Relaxed surfaces of SrLaNiTaO6 (Cm)

Miller indices refer to the conventional cell with roughly a = 29.6 Å, b = 5.7 Å, c = 8.0 Å, beta = 105.7°. A slab's termination, or an adsorbate's site, needn't be the most stable one. Unless it was free, the lattice is the bulk crystal's, which may come from another functional.

A (312) slab (20 La, 20 Ni, 120 O, 20 Sr and 20 Ta atoms, net moment 8 μB), relaxed in r2SCAN+U with the first 80 atoms held:
200
Lattice="13.7402 0 0 4.5765 16.3122 0 0 0 27.1886" pbc="T T F"
O 4.402 1.983 11.879
O 9.059 8.474 11.894
O 4.419 11.685 11.938
O 13.57 5.168 11.966
O 13.634 15.003 12.031
La 4.593 6.676 12.14
Sr 13.742 9.867 12.083
Sr 16.015 13.264 12.134
Sr 6.913 0.095 12.155
Ni 3.464 0.178 12.18
Ta 10.336 0.169 12.177
La 13.754 0.171 12.151
Ta 5.781 3.344 12.17
Ni 12.638 3.399 12.181
La 2.285 3.529 12.176
La 11.538 6.517 12.172
Ni 8.049 6.679 12.177
Ni 14.92 6.695 12.188
Sr 6.943 9.839 12.183
Ta 3.477 9.941 12.191
Ta 10.336 9.953 12.179
Ta 5.774 13.245 12.227
Ni 12.626 13.18 12.16
O 11.613 11.393 12.328
Sr 9.231 13.277 12.281
La 9.278 3.585 12.408
O 7.083 4.832 12.41
O 2.555 8.256 12.389
O 7.04 14.685 12.361
O 11.697 1.609 12.469
O 2.06 1.161 13.317
O 6.877 2.255 13.332
O 11.325 4.38 13.345
O 15.881 10.885 13.338
O 6.858 12.076 13.323
O 2.33 5.47 13.36
O 6.642 7.625 13.379
O 11.485 8.76 13.368
O 11.332 14.195 13.445
O 16.039 15.352 13.365
O 9.193 6.149 13.735
O 9.359 10.602 13.713
O 4.789 13.894 13.744
O 4.848 4.047 13.783
O 4.597 9.522 13.773
O 13.802 12.739 13.822
O 9.448 0.82 13.851
O 13.82 3.004 13.878
O 13.897 7.414 13.862
O 9.234 16.086 13.891
O 13.565 0.376 14.691
O 4.481 6.866 14.706
O 8.992 3.56 14.779
O 13.581 10.078 14.75
O 9.056 13.395 14.843
Sr 9.165 8.259 14.896
Sr 11.438 11.656 14.946
Ta 1.204 1.737 14.983
Ni 8.061 1.791 14.993
La 11.448 1.921 14.989
La 6.96 4.909 14.984
Ni 3.472 5.071 14.989
Ni 10.343 5.088 15.001
La 13.756 5.068 14.953
Sr 2.366 8.231 14.995
Ta 5.759 8.345 14.992
Ta 12.64 8.333 15.003
Ni 8.048 11.572 14.972
Ta 14.937 11.637 15.039
Sr 6.912 14.799 14.967
Ta 10.335 14.874 14.99
La 13.753 14.875 14.963
Ni 17.203 14.883 14.993
O 7.035 9.786 15.14
Sr 4.654 11.669 15.094
La 4.701 1.977 15.221
O 2.505 3.224 15.222
O 11.718 6.648 15.201
O 16.202 13.077 15.173
O 7.119 0.002 15.281
O 2.283 1.185 8.001
O 13.707 12.594 8.24
O 9.225 15.933 8.238
O 4.849 3.947 8.346
O 13.49 2.954 8.42
O 8.75 6.067 8.365
O 14.173 7.153 8.417
O 4.086 9.279 8.366
O 9.37 10.602 8.356
O 9.322 3.312 8.951
Sr 11.598 11.404 9.122
O 9.035 13.338 9.088
O 13.598 0.149 9.194
Ta 1.017 1.811 9.228
La 4.257 1.937 9.167
O 11.343 6.561 9.25
O 13.846 10.011 9.226
Sr 6.901 15.142 9.161
Ta 10.086 5.081 9.35
La 6.503 5.204 9.257
La 2.36 8.115 9.277
O 16.325 12.972 9.303
O 4.604 6.661 9.389
La 9.023 8.239 9.419
Ni 12.785 8.184 9.369
Ni 5.541 8.407 9.368
O 6.928 10.117 9.372
Sr 4.594 11.313 9.396
Ta 8.182 11.57 9.435
Ta 14.822 11.664 9.387
Ta 10.259 14.984 9.443
Sr 11.561 1.908 9.511
Ni 3.521 4.974 9.461
Sr 13.662 14.702 9.534
O 11.739 16.305 9.458
Ni 8.089 1.875 9.585
La 13.815 5.212 9.567
Ni 17.172 14.821 9.554
O 2.261 3.358 9.683
O 11.539 13.643 10.177
O 7.062 7.352 10.331
O 6.669 12.658 10.319
O 6.674 2.863 10.427
O 11.475 4.116 10.413
O 11.123 9.32 10.413
O 2.174 6.015 10.482
O 16.153 10.44 10.534
O 15.758 15.804 10.483
O 2.257 0.671 10.579
O 14.035 12.318 10.929
O 13.893 2.281 11.047
O 9.324 5.618 10.961
O 9.034 11.14 11.034
O 4.538 14.307 11.037
O 9.45 15.488 11.005
O 9.233 1.384 11.071
O 4.6 4.573 11.112
O 13.444 7.67 11.106
O 4.818 9.044 11.115
O 2.357 0.626 16.044
O 6.718 2.842 16.003
O 11.652 3.888 15.974
O 11.239 9.309 15.994
O 16.159 10.517 16.048
O 11.689 13.816 15.997
O 2.053 6.04 16.091
O 6.926 7.11 16.068
O 15.795 15.794 16.05
O 6.672 12.568 16.179
O 13.759 7.927 16.524
O 9.217 11.175 16.548
O 14.028 2.371 16.625
O 4.874 8.972 16.577
O 14.076 12.305 16.621
O 9.275 1.282 16.703
O 4.577 4.445 16.701
O 9.328 5.823 16.743
O 9.42 15.461 16.66
O 4.493 14.388 16.775
O 13.772 5.112 17.489
O 9.003 8.43 17.544
Ni 3.485 9.891 17.535
O 4.587 1.807 17.572
Ta 10.569 0.077 17.698
Ni 3.358 0.243 17.729
La 2.52 3.41 17.747
Ni 12.472 3.521 17.717
Ta 7.878 6.819 17.698
Ta 5.871 13.183 17.73
Ni 12.499 13.328 17.714
Sr 16.162 13.285 17.665
O 13.709 15.051 17.702
La 6.899 0.209 17.841
O 11.677 1.646 17.836
Ni 5.988 3.325 17.778
La 9.214 3.51 17.797
O 11.68 11.487 17.798
O 4.403 11.768 17.766
Sr 4.56 6.61 17.878
Ta 15.024 6.615 17.933
O 2.492 8.259 17.867
Ta 10.402 10.032 17.858
La 0.241 0.296 17.967
O 7.124 5.07 18.001
Sr 11.663 6.512 18.015
O 6.805 14.86 17.971
Sr 7.132 10.076 18.073
La 9.355 13.084 18.122
Sr 13.656 9.623 18.261
O 7.362 2.206 18.713
O 1.996 1.356 18.751
O 11.01 4.307 18.759
O 2.551 5.525 18.824
O 6.652 7.724 18.776
O 11.497 8.847 18.77
O 11.105 14.298 18.757
O 16.354 15.436 18.787
O 6.931 12.355 18.982
O 9.31 10.838 19.131
O 13.877 7.363 19.153

A (110) slab (10 La, 10 Ni, 60 O, 10 Sr and 10 Ta atoms, net moment 4 μB), relaxed in r2SCAN+U with the first 40 atoms held:
100
Lattice="7.9374 0 0 -3.9637 14.437 0 0 0 27.1553" pbc="T T F"
O 2.389 8.387 11.609
O -2.251 8.456 11.629
Sr -0.035 1.263 11.661
Sr 4.082 1.346 11.678
O 0.005 3.641 12.132
O 1.69 11.247 12.129
Ni 2.021 4.034 12.21
Ta 5.992 4.024 12.208
O -1.628 11.3 12.151
O 4.087 4.522 12.307
O 2.29 13.933 12.719
O -2.26 13.989 12.745
La -0.02 6.885 12.775
La 4.161 7.046 12.806
O 0.059 9.114 13.216
O 2.302 2.307 13.321
O 5.749 2.423 13.312
Ni -1.932 9.588 13.31
Ni 2.034 9.568 13.306
O 4.014 9.876 13.367
O 6.402 5.125 13.831
Sr 3.965 12.237 13.834
Sr 0.12 12.263 13.839
O 1.618 5.146 13.892
O 3.936 0.285 14.326
Ta 2.06 0.748 14.418
Ni 5.997 0.659 14.4
O 2.389 7.83 14.425
O 5.686 7.901 14.433
O 0.095 1.094 14.486
Sr 4.029 3.405 14.944
La 0.01 3.468 14.956
O -1.628 10.729 15.033
O 1.69 10.671 15.034
O 3.968 5.819 15.422
Ta 2.07 6.181 15.493
Ni 6.017 6.232 15.504
O -2.26 13.442 15.509
O 2.29 13.38 15.512
O 0.125 6.723 15.601
O 2.155 3.392 7.899
O 1.766 6.035 8.588
Sr 0.118 13.484 8.586
O 3.966 1.469 8.758
Ta 2.051 1.962 9.014
O 0.047 2.165 9.121
O 2.188 9.095 9.058
Ni 6.031 1.738 9.151
O -1.973 9.225 9.195
Sr 3.842 4.684 9.477
O 1.509 11.848 9.524
O -1.49 11.918 9.482
La 0.273 4.702 9.634
Ta 2.078 7.427 9.858
O 1.85 0.145 9.965
O 6.104 0.075 10.033
O 4.015 7.024 9.975
Ni -1.905 7.461 10.021
O 0.114 7.593 10.253
La 4.175 9.905 10.313
La -0.024 10.03 10.347
O 5.663 3.058 10.514
O 2.343 2.936 10.569
O 4.021 12.443 11.025
Ta -1.92 12.857 11.042
O 6.362 5.636 11.058
Ta 2.059 12.829 11.074
O 1.687 5.696 11.19
O 0.005 13.339 11.273
La 4.101 9.146 15.706
La -0.009 9.137 15.841
O 2.299 1.662 16.153
O 5.844 1.927 16.157
O 4.021 11.439 16.384
O 6.4 4.525 16.481
O 1.616 4.58 16.574
Ta 2.014 11.849 16.662
Ta -1.919 11.909 16.694
O 0.035 12.193 16.716
Sr 4.247 0.265 17.129
Sr 7.859 0.183 17.191
O 2.307 7.044 17.28
O 5.812 7.138 17.301
Ni 2.039 2.975 17.542
O -1.893 10.142 17.595
O 1.993 10.071 17.572
O 3.977 3.43 17.702
O 0.09 2.708 17.829
Ta 6.04 2.931 17.894
La -0.12 5.834 18.003
La 4.226 5.77 18.121
O 2.466 12.773 18.227
O -2.409 12.881 18.218
Ni -1.905 8.525 18.642
Ni 2.035 8.456 18.599
O 0.062 8.04 18.685
O 5.69 1.372 18.774
O 6.087 4.564 19.063
O 4.032 8.51 19.088
Sr 3.994 11.02 19.053

A (20-1) slab (20 La, 20 Ni, 120 O, 20 Sr and 20 Ta atoms, net moment 8 μB), relaxed in r2SCAN+U with the first 94 atoms held:
200
Lattice="11.2156 0 0 2.8039 14.709 0 0 0 30.9246" pbc="T T F"
O 5.608 0.184 12.227
O 11.216 0.184 12.227
La 2.804 0.597 12.444
La 8.412 0.597 12.444
O 4.183 7.803 12.587
O 7.033 7.803 12.587
O 9.79 7.803 12.587
O 12.641 7.803 12.587
Ta 2.804 9.137 12.709
Ta 8.412 9.137 12.709
O 4.212 10.674 12.771
O 7.003 10.674 12.771
O 9.82 10.674 12.771
O 12.611 10.674 12.771
La 5.608 2.922 13.148
La 11.216 2.922 13.148
O 2.804 3.644 13.15
O 8.412 3.644 13.15
Ta 5.608 11.92 13.475
Ta 11.216 11.92 13.475
O 5.608 5.419 13.771
O 11.216 5.419 13.771
Sr 2.804 5.996 13.874
Sr 8.412 5.996 13.874
O 4.273 13.155 14.123
O 6.943 13.155 14.123
O 9.881 13.155 14.123
O 12.551 13.155 14.123
Ni 2.804 14.638 14.223
Ni 8.412 14.638 14.223
O 1.429 1.397 14.304
O 4.179 1.397 14.304
O 7.037 1.397 14.304
O 9.787 1.397 14.304
Sr 5.608 8.537 14.642
Sr 11.216 8.537 14.642
O 2.804 9.083 14.643
O 8.412 9.083 14.643
Ni 2.804 2.684 15.009
Ni 8.412 2.684 15.009
O 5.608 10.99 15.227
O 11.216 10.99 15.227
Sr 2.804 11.458 15.462
Sr 8.412 11.458 15.462
Ta 5.608 5.393 15.743
Ta 11.216 5.393 15.743
O 1.378 3.938 15.761
O 4.23 3.938 15.761
O 6.986 3.938 15.761
O 9.838 3.938 15.761
O 1.394 6.764 15.875
O 4.214 6.764 15.875
O 7.002 6.764 15.875
O 9.822 6.764 15.875
La 5.608 14.151 16.107
La 11.216 14.151 16.107
O 2.804 14.564 16.271
O 8.412 14.564 16.271
Ni 2.804 8.159 16.524
Ni 8.412 8.159 16.524
O 2.804 1.65 16.843
O 8.412 1.65 16.843
La 5.608 2.064 16.809
La 11.216 2.064 16.809
O 4.227 9.503 17.168
O 6.988 9.503 17.168
O 9.835 9.503 17.168
O 12.596 9.503 17.168
Ta 5.608 10.848 17.277
Ta 11.216 10.848 17.277
O 4.285 12.313 17.333
O 6.931 12.313 17.333
O 9.892 12.313 17.333
O 12.539 12.313 17.333
La 2.804 4.876 17.629
La 8.412 4.876 17.629
O 5.608 5.242 17.727
O 11.216 5.242 17.727
Ni 2.804 13.585 18.048
Ni 8.412 13.585 18.048
Sr 5.608 7.587 18.342
Sr 11.216 7.587 18.342
O 2.804 7.183 18.365
O 8.412 7.183 18.365
O 1.435 0.213 18.792
O 4.173 0.213 18.792
O 7.043 0.213 18.792
O 9.78 0.213 18.792
O 1.434 3.056 18.788
O 4.174 3.056 18.788
O 7.042 3.056 18.788
O 9.781 3.056 18.788
Ta 2.804 1.657 18.865
Ta 8.412 1.657 18.865
Sr 2.894 13.573 7.917
O 5.381 13.808 7.877
O 11.72 14.122 8.13
O 1.288 6.194 8.169
O 4.226 6.24 8.179
O 6.827 6.168 8.174
O 9.926 6.165 8.191
Ta 5.563 7.694 8.312
Ta 11.222 7.689 8.301
O 9.768 8.897 8.31
O 7.017 8.916 8.37
O 4.193 9.028 8.409
O 12.604 9.003 8.404
O 5.523 2.077 8.517
La 3.005 1.506 8.573
La 7.764 1.546 8.615
O 0.621 1.08 8.717
Ni 8.424 10.202 8.892
Ni 2.789 10.292 8.986
La 11.207 4.515 9.139
O 8.666 3.552 9.187
O 2.746 3.686 9.197
La 5.465 4.508 9.156
O 9.851 11.655 9.295
O 7.096 11.675 9.407
O 12.721 11.924 9.441
O 4.14 11.95 9.484
Ta 5.778 12.933 9.498
Ta 11.098 12.961 9.543
La 8.381 7.067 9.748
La 2.77 7.093 9.838
O 9.951 14.499 10.017
O 6.562 14.645 10.085
O 5.574 7.471 10.173
O 11.215 7.475 10.164
Ni 5.527 1.059 10.5
Ni 11.265 1.167 10.509
O 8.434 9.407 10.728
O 2.793 9.454 10.75
Sr 5.612 9.822 10.734
Sr 11.214 9.816 10.726
O 7.061 2.335 11.038
O 7.035 5.153 11.034
O 4.206 2.428 11.148
O 1.379 5.183 11.088
O 4.133 5.25 11.101
O 9.81 5.169 11.087
O 9.78 2.244 11.235
O 1.472 2.307 11.2
Ta 2.789 3.827 11.207
Ta 8.426 3.797 11.173
Sr 8.412 12.598 11.617
O 5.561 12.824 11.604
O 11.304 12.859 11.567
Sr 2.826 12.489 11.674
Ni 5.606 6.46 11.981
Ni 11.203 6.456 11.987
Sr 8.405 10.34 19.249
O 5.582 10.678 19.25
O 11.202 10.676 19.245
Sr 2.789 10.324 19.307
Ni 5.579 4.312 19.601
Ni 11.182 4.313 19.6
O 3.008 12.677 19.777
O 8.664 12.673 19.764
O 4.104 5.603 20.098
O 1.346 5.702 20.099
La 5.392 12.982 20.052
La 11.058 12.974 20.061
O 9.694 5.582 20.179
O 6.96 5.69 20.185
Ta 8.381 7.039 20.349
Ta 2.772 7.03 20.392
O 4.259 8.41 20.532
O 9.815 8.44 20.474
O 12.555 8.447 20.507
O 7.004 8.477 20.457
La 5.575 1.059 20.751
La 11.183 1.079 20.763
O 2.829 1.609 20.864
O 8.425 1.617 20.867
O 5.717 3.292 21.438
O 11.316 3.309 21.44
Sr 2.617 3.991 21.408
Sr 8.21 3.968 21.435
Ta 5.553 9.837 21.356
Ta 11.257 9.831 21.358
O 7.044 11.014 21.567
O 9.777 11.017 21.623
O 4.249 11.136 21.627
O 12.567 11.135 21.56
Ni 2.76 12.555 21.72
Ni 8.364 12.554 21.672
O 7.018 14.015 21.756
O 12.637 14.053 21.781
O 4.057 14.132 21.908
O 9.668 14.107 21.907
Sr 11.188 6.549 22.046
Sr 5.49 6.565 22.058
O 2.773 6.45 22.22
Ni 2.791 0.283 22.306
Ni 8.386 0.288 22.312
O 8.4 6.758 22.3
Sr 8.403 9.226 22.837
O 5.86 8.849 22.896
O 10.967 8.843 22.901
